Relaxed structures from a DFT study of MoO2(CH3)Br adsorbed on Mo(111)

They can include metastable forms and reference structures, such as a clean host or a free molecule. Learned potentials proposed many of the starting structures, and made any amorphous part.

A slab (BrCH3Mo85O2), relaxed in rev-vdW-DF2 with the first 42 atoms held:
92
Lattice="11.7814 0 0 -5.8907 10.203 0 0 0 25" pbc="T T F"
Mo 9.257 0.486 6
Mo 1.683 1.943 6
Mo 5.891 3.401 6
Mo -1.683 4.859 6
Mo 2.525 6.316 6
Mo 6.732 7.774 6
Mo -0.841 9.231 6
Mo 6.732 0.972 6.909
Mo -0.841 2.429 6.909
Mo 3.366 3.887 6.909
Mo 7.574 5.344 6.909
Mo 0 6.802 6.909
Mo 4.208 8.26 6.909
Mo -3.366 9.717 6.909
Mo 0 0 7.818
Mo 4.208 1.458 7.818
Mo 8.415 2.915 7.818
Mo 0.842 4.373 7.818
Mo 5.049 5.83 7.818
Mo -2.525 7.288 7.818
Mo 1.683 8.745 7.818
Mo 9.257 0.486 8.727
Mo 1.683 1.943 8.727
Mo 5.891 3.401 8.727
Mo -1.683 4.859 8.727
Mo 2.525 6.316 8.727
Mo 6.732 7.774 8.727
Mo -0.841 9.231 8.727
Mo 6.732 0.972 9.636
Mo -0.841 2.429 9.636
Mo 3.366 3.887 9.636
Mo 7.574 5.344 9.636
Mo 0 6.802 9.636
Mo 4.208 8.26 9.636
Mo -3.366 9.717 9.636
Mo 0 0 10.545
Mo 4.208 1.458 10.545
Mo 8.415 2.915 10.545
Mo 0.842 4.373 10.545
Mo 5.049 5.83 10.545
Mo -2.525 7.288 10.545
Mo 1.683 8.745 10.545
Mo 6.725 7.774 11.447
Mo 9.259 0.489 11.467
Mo 1.684 1.933 11.474
Mo 5.891 3.405 11.476
Mo -1.685 4.854 11.465
Mo 2.524 6.32 11.462
Mo -0.839 9.237 11.465
Mo 6.727 0.973 12.382
Mo -0.844 2.421 12.388
Mo 3.363 3.883 12.388
Mo 7.589 5.353 12.396
Mo 0.002 6.796 12.385
Mo 4.214 8.249 12.369
Mo -3.362 9.699 12.379
Mo 4.192 1.436 13.304
Mo 8.4 2.943 13.31
Mo 0.828 4.365 13.292
Mo 5.06 5.83 13.299
Mo -2.522 7.287 13.273
Mo 1.697 8.751 13.3
Mo 5.898 10.177 13.32
Mo 9.252 0.504 14.22
Mo 1.649 1.905 14.242
Mo 2.496 6.313 14.23
Mo 6.76 7.778 14.222
Mo 5.872 3.436 14.253
Mo -1.704 4.89 14.274
Mo -0.854 9.193 14.26
Mo 6.725 0.979 15.006
Mo -0.858 2.409 15.019
Mo 3.322 3.866 15.003
Mo 0.045 6.794 15.016
Mo 4.181 8.252 15.063
Mo -3.346 9.712 15.124
Mo 7.583 5.352 15.158
Mo 0.832 4.351 15.737
Mo 4.271 1.489 15.752
Mo 8.415 2.857 15.767
Mo 4.979 5.774 15.806
Mo 1.658 8.779 15.772
Mo 11.705 0.01 15.882
Mo -2.37 7.235 15.929
Mo 6.863 7.827 16.783
O 6.59 5.805 16.974
H 2.724 0.119 17.144
C -4.233 9.957 17.395
H 1.104 0.699 17.644
O -3.117 7.387 17.612
Br 4.409 8.696 17.713
H -4.07 9.445 18.363

A slab (BrCH3Mo85O2), relaxed in rev-vdW-DF2 with the first 42 atoms held:
92
Lattice="11.7814 0 0 -5.8907 10.203 0 0 0 25" pbc="T T F"
Mo 9.257 0.486 6
Mo 1.683 1.943 6
Mo 5.891 3.401 6
Mo -1.683 4.859 6
Mo 2.525 6.316 6
Mo 6.732 7.774 6
Mo -0.841 9.231 6
Mo 6.732 0.972 6.909
Mo -0.841 2.429 6.909
Mo 3.366 3.887 6.909
Mo 7.574 5.344 6.909
Mo 0 6.802 6.909
Mo 4.208 8.26 6.909
Mo -3.366 9.717 6.909
Mo 0 0 7.818
Mo 4.208 1.458 7.818
Mo 8.415 2.915 7.818
Mo 0.842 4.373 7.818
Mo 5.049 5.83 7.818
Mo -2.525 7.288 7.818
Mo 1.683 8.745 7.818
Mo 9.257 0.486 8.727
Mo 1.683 1.943 8.727
Mo 5.891 3.401 8.727
Mo -1.683 4.859 8.727
Mo 2.525 6.316 8.727
Mo 6.732 7.774 8.727
Mo -0.841 9.231 8.727
Mo 6.732 0.972 9.636
Mo -0.841 2.429 9.636
Mo 3.366 3.887 9.636
Mo 7.574 5.344 9.636
Mo 0 6.802 9.636
Mo 4.208 8.26 9.636
Mo -3.366 9.717 9.636
Mo 0 0 10.545
Mo 4.208 1.458 10.545
Mo 8.415 2.915 10.545
Mo 0.842 4.373 10.545
Mo 5.049 5.83 10.545
Mo -2.525 7.288 10.545
Mo 1.683 8.745 10.545
Mo -1.689 4.861 11.441
Mo 9.255 0.492 11.475
Mo 1.681 1.94 11.463
Mo 5.896 3.405 11.464
Mo 2.529 6.316 11.463
Mo 6.735 7.774 11.467
Mo -0.841 9.222 11.473
Mo 6.729 0.971 12.391
Mo -0.83 2.429 12.391
Mo 3.37 3.882 12.37
Mo 7.577 5.346 12.383
Mo 0.011 6.784 12.392
Mo 4.198 8.257 12.382
Mo -3.373 9.715 12.392
Mo 11.761 0.01 13.3
Mo 4.204 1.453 13.29
Mo 8.426 2.922 13.307
Mo 0.844 4.364 13.271
Mo 5.07 5.835 13.302
Mo -2.518 7.276 13.306
Mo 1.66 8.725 13.305
Mo 9.233 0.498 14.25
Mo 5.867 3.393 14.226
Mo -1.652 4.834 14.201
Mo -0.851 9.207 14.241
Mo 1.653 1.973 14.271
Mo 2.491 6.285 14.262
Mo 6.706 7.79 14.254
Mo 6.712 0.973 15.013
Mo 3.406 3.875 15.004
Mo 4.178 8.261 15.007
Mo -3.389 9.733 15.005
Mo -0.838 2.388 15.15
Mo 7.565 5.342 15.121
Mo 0.017 6.785 15.145
Mo 4.205 1.443 15.739
Mo 8.369 2.939 15.845
Mo 4.984 5.869 15.759
Mo -2.569 7.338 15.81
Mo 1.715 8.767 15.765
Mo 5.884 10.132 15.77
Mo 1.063 4.353 15.887
Mo -1.584 4.805 16.704
O 10.052 2.794 16.98
O -1.056 6.753 16.979
C 7.817 4.554 17.463
H 7.004 5.312 17.523
H 7.371 3.607 17.854
H 8.546 4.868 18.259
Br 0.568 4.451 18.36

A slab (BrCH3Mo85O2), relaxed in rev-vdW-DF2 with the first 42 atoms held:
92
Lattice="11.7814 0 0 -5.8907 10.203 0 0 0 25" pbc="T T F"
Mo 9.257 0.486 6
Mo 1.683 1.943 6
Mo 5.891 3.401 6
Mo -1.683 4.859 6
Mo 2.525 6.316 6
Mo 6.732 7.774 6
Mo -0.841 9.231 6
Mo 6.732 0.972 6.909
Mo -0.841 2.429 6.909
Mo 3.366 3.887 6.909
Mo 7.574 5.344 6.909
Mo 0 6.802 6.909
Mo 4.208 8.26 6.909
Mo -3.366 9.717 6.909
Mo 0 0 7.818
Mo 4.208 1.458 7.818
Mo 8.415 2.915 7.818
Mo 0.842 4.373 7.818
Mo 5.049 5.83 7.818
Mo -2.525 7.288 7.818
Mo 1.683 8.745 7.818
Mo 9.257 0.486 8.727
Mo 1.683 1.943 8.727
Mo 5.891 3.401 8.727
Mo -1.683 4.859 8.727
Mo 2.525 6.316 8.727
Mo 6.732 7.774 8.727
Mo -0.841 9.231 8.727
Mo 6.732 0.972 9.636
Mo -0.841 2.429 9.636
Mo 3.366 3.887 9.636
Mo 7.574 5.344 9.636
Mo 0 6.802 9.636
Mo 4.208 8.26 9.636
Mo -3.366 9.717 9.636
Mo 0 0 10.545
Mo 4.208 1.458 10.545
Mo 8.415 2.915 10.545
Mo 0.842 4.373 10.545
Mo 5.049 5.83 10.545
Mo -2.525 7.288 10.545
Mo 1.683 8.745 10.545
Mo 9.258 0.489 11.451
Mo 1.683 1.94 11.466
Mo 5.892 3.404 11.473
Mo -1.68 4.852 11.47
Mo 2.524 6.311 11.463
Mo 6.725 7.78 11.474
Mo -0.847 9.235 11.463
Mo 6.737 0.96 12.37
Mo -0.844 2.412 12.392
Mo 3.368 3.887 12.378
Mo 7.575 5.341 12.385
Mo -0.005 6.789 12.383
Mo 4.192 8.258 12.395
Mo -3.366 9.718 12.392
Mo 4.227 1.457 13.298
Mo 8.42 2.891 13.316
Mo 0.829 4.343 13.301
Mo 5.026 5.862 13.306
Mo -2.536 7.285 13.294
Mo 1.673 8.736 13.26
Mo 5.877 10.2 13.312
Mo 9.215 0.467 14.229
Mo 1.708 1.948 14.248
Mo 5.914 3.42 14.217
Mo -1.71 4.838 14.248
Mo -0.825 9.21 14.247
Mo 2.495 6.354 14.267
Mo 6.715 7.788 14.252
Mo 3.385 3.884 15.002
Mo 7.559 5.35 15.019
Mo -0.048 6.754 15.003
Mo -3.333 9.727 15.019
Mo 6.707 0.945 15.074
Mo -0.834 2.424 15.126
Mo 4.176 8.267 15.149
Mo -2.548 7.276 15.74
Mo 0.078 0.006 15.808
Mo 4.188 1.493 15.772
Mo 0.906 4.386 15.755
Mo 5.035 5.788 15.758
Mo 8.398 2.968 15.867
Mo 1.583 8.587 15.911
Mo 9.08 0.451 16.834
O 4.664 9.265 16.97
H -0.607 2.82 17.342
C 10.102 2.471 17.44
Br 6.805 1.778 17.645
O 2.104 9.149 17.599
H 9.541 3.403 17.731
H 10.12 1.847 18.368

A slab (BrCH3Mo85O2), relaxed in rev-vdW-DF2 with the first 42 atoms held:
92
Lattice="11.7814 0 0 -5.8907 10.203 0 0 0 25" pbc="T T F"
Mo 9.257 0.486 6
Mo 1.683 1.943 6
Mo 5.891 3.401 6
Mo -1.683 4.859 6
Mo 2.525 6.316 6
Mo 6.732 7.774 6
Mo -0.841 9.231 6
Mo 6.732 0.972 6.909
Mo -0.841 2.429 6.909
Mo 3.366 3.887 6.909
Mo 7.574 5.344 6.909
Mo 0 6.802 6.909
Mo 4.208 8.26 6.909
Mo -3.366 9.717 6.909
Mo 0 0 7.818
Mo 4.208 1.458 7.818
Mo 8.415 2.915 7.818
Mo 0.842 4.373 7.818
Mo 5.049 5.83 7.818
Mo -2.525 7.288 7.818
Mo 1.683 8.745 7.818
Mo 9.257 0.486 8.727
Mo 1.683 1.943 8.727
Mo 5.891 3.401 8.727
Mo -1.683 4.859 8.727
Mo 2.525 6.316 8.727
Mo 6.732 7.774 8.727
Mo -0.841 9.231 8.727
Mo 6.732 0.972 9.636
Mo -0.841 2.429 9.636
Mo 3.366 3.887 9.636
Mo 7.574 5.344 9.636
Mo 0 6.802 9.636
Mo 4.208 8.26 9.636
Mo -3.366 9.717 9.636
Mo 0 0 10.545
Mo 4.208 1.458 10.545
Mo 8.415 2.915 10.545
Mo 0.842 4.373 10.545
Mo 5.049 5.83 10.545
Mo -2.525 7.288 10.545
Mo 1.683 8.745 10.545
Mo 9.258 0.487 11.465
Mo 1.686 1.943 11.47
Mo 5.888 3.394 11.466
Mo -1.684 4.864 11.472
Mo 2.52 6.315 11.469
Mo 6.736 7.782 11.463
Mo -0.85 9.231 11.451
Mo 6.733 0.957 12.374
Mo -0.843 2.428 12.382
Mo 3.359 3.882 12.385
Mo 7.569 5.345 12.381
Mo 0.006 6.803 12.396
Mo 4.212 8.255 12.376
Mo -3.366 9.704 12.404
Mo 0.02 0.008 13.307
Mo 4.203 1.437 13.31
Mo 8.4 2.899 13.296
Mo 0.828 4.388 13.306
Mo 5.04 5.833 13.288
Mo -2.524 7.292 13.313
Mo 1.679 8.736 13.287
Mo 9.249 0.467 14.242
Mo 5.878 3.396 14.204
Mo -1.704 4.864 14.242
Mo -0.82 9.224 14.231
Mo 1.693 1.942 14.253
Mo 2.493 6.352 14.276
Mo 6.72 7.786 14.263
Mo -0.864 2.443 15.014
Mo 3.361 3.901 15.01
Mo 7.533 5.311 15.004
Mo 4.229 8.26 15.012
Mo 6.761 0.962 15.084
Mo 0.004 6.766 15.136
Mo -3.408 9.73 15.172
Mo 5.035 5.822 15.734
Mo 11.719 0.032 15.772
Mo 4.164 1.522 15.816
Mo 8.425 2.921 15.773
Mo 0.835 4.311 15.764
Mo -2.595 7.184 15.806
Mo 1.832 8.744 15.87
Mo -0.722 9.166 16.802
O -0.953 7.196 16.988
O -2.459 10.178 16.999
Br 6.114 1.5 17.681
H 1.694 7.589 17.809
C 1.162 8.559 18.01
H 1.906 9.317 18.325
H 0.532 8.327 18.884

A slab (BrCH3Mo85O2), relaxed in rev-vdW-DF2 with the first 42 atoms held:
92
Lattice="11.7814 0 0 -5.8907 10.203 0 0 0 25" pbc="T T F"
Mo 9.257 0.486 6
Mo 1.683 1.943 6
Mo 5.891 3.401 6
Mo -1.683 4.859 6
Mo 2.525 6.316 6
Mo 6.732 7.774 6
Mo -0.841 9.231 6
Mo 6.732 0.972 6.909
Mo -0.841 2.429 6.909
Mo 3.366 3.887 6.909
Mo 7.574 5.344 6.909
Mo 0 6.802 6.909
Mo 4.208 8.26 6.909
Mo -3.366 9.717 6.909
Mo 0 0 7.818
Mo 4.208 1.458 7.818
Mo 8.415 2.915 7.818
Mo 0.842 4.373 7.818
Mo 5.049 5.83 7.818
Mo -2.525 7.288 7.818
Mo 1.683 8.745 7.818
Mo 9.257 0.486 8.727
Mo 1.683 1.943 8.727
Mo 5.891 3.401 8.727
Mo -1.683 4.859 8.727
Mo 2.525 6.316 8.727
Mo 6.732 7.774 8.727
Mo -0.841 9.231 8.727
Mo 6.732 0.972 9.636
Mo -0.841 2.429 9.636
Mo 3.366 3.887 9.636
Mo 7.574 5.344 9.636
Mo 0 6.802 9.636
Mo 4.208 8.26 9.636
Mo -3.366 9.717 9.636
Mo 0 0 10.545
Mo 4.208 1.458 10.545
Mo 8.415 2.915 10.545
Mo 0.842 4.373 10.545
Mo 5.049 5.83 10.545
Mo -2.525 7.288 10.545
Mo 1.683 8.745 10.545
Mo 9.258 0.489 11.451
Mo 1.683 1.94 11.466
Mo 5.892 3.404 11.473
Mo -1.68 4.852 11.469
Mo 2.524 6.311 11.463
Mo 6.725 7.78 11.474
Mo -0.847 9.235 11.463
Mo 6.737 0.959 12.37
Mo -0.844 2.412 12.392
Mo 3.368 3.887 12.378
Mo 7.575 5.341 12.385
Mo -0.006 6.79 12.383
Mo 4.192 8.258 12.394
Mo -3.366 9.718 12.392
Mo 4.226 1.457 13.298
Mo 8.419 2.891 13.316
Mo 0.829 4.343 13.301
Mo 5.026 5.862 13.306
Mo -2.536 7.286 13.293
Mo 1.673 8.736 13.26
Mo 5.877 10.199 13.312
Mo 9.215 0.467 14.228
Mo 1.707 1.948 14.248
Mo 5.914 3.42 14.217
Mo -1.71 4.838 14.248
Mo -0.825 9.21 14.247
Mo 2.495 6.354 14.268
Mo 6.714 7.789 14.252
Mo 3.384 3.884 15.002
Mo 7.559 5.351 15.018
Mo -0.048 6.754 15.003
Mo -3.333 9.728 15.018
Mo 6.708 0.944 15.075
Mo -0.835 2.424 15.125
Mo 4.174 8.268 15.149
Mo -2.548 7.277 15.74
Mo 0.079 0.006 15.808
Mo 4.188 1.493 15.771
Mo 0.904 4.385 15.754
Mo 5.035 5.788 15.758
Mo 8.401 2.967 15.866
Mo 1.582 8.588 15.912
Mo 9.081 0.448 16.835
O 4.665 9.262 16.968
C 10.104 2.469 17.443
H -0.603 2.807 17.369
Br 6.809 1.778 17.646
O 2.101 9.148 17.599
H 9.545 3.4 17.741
H 10.097 1.828 18.363
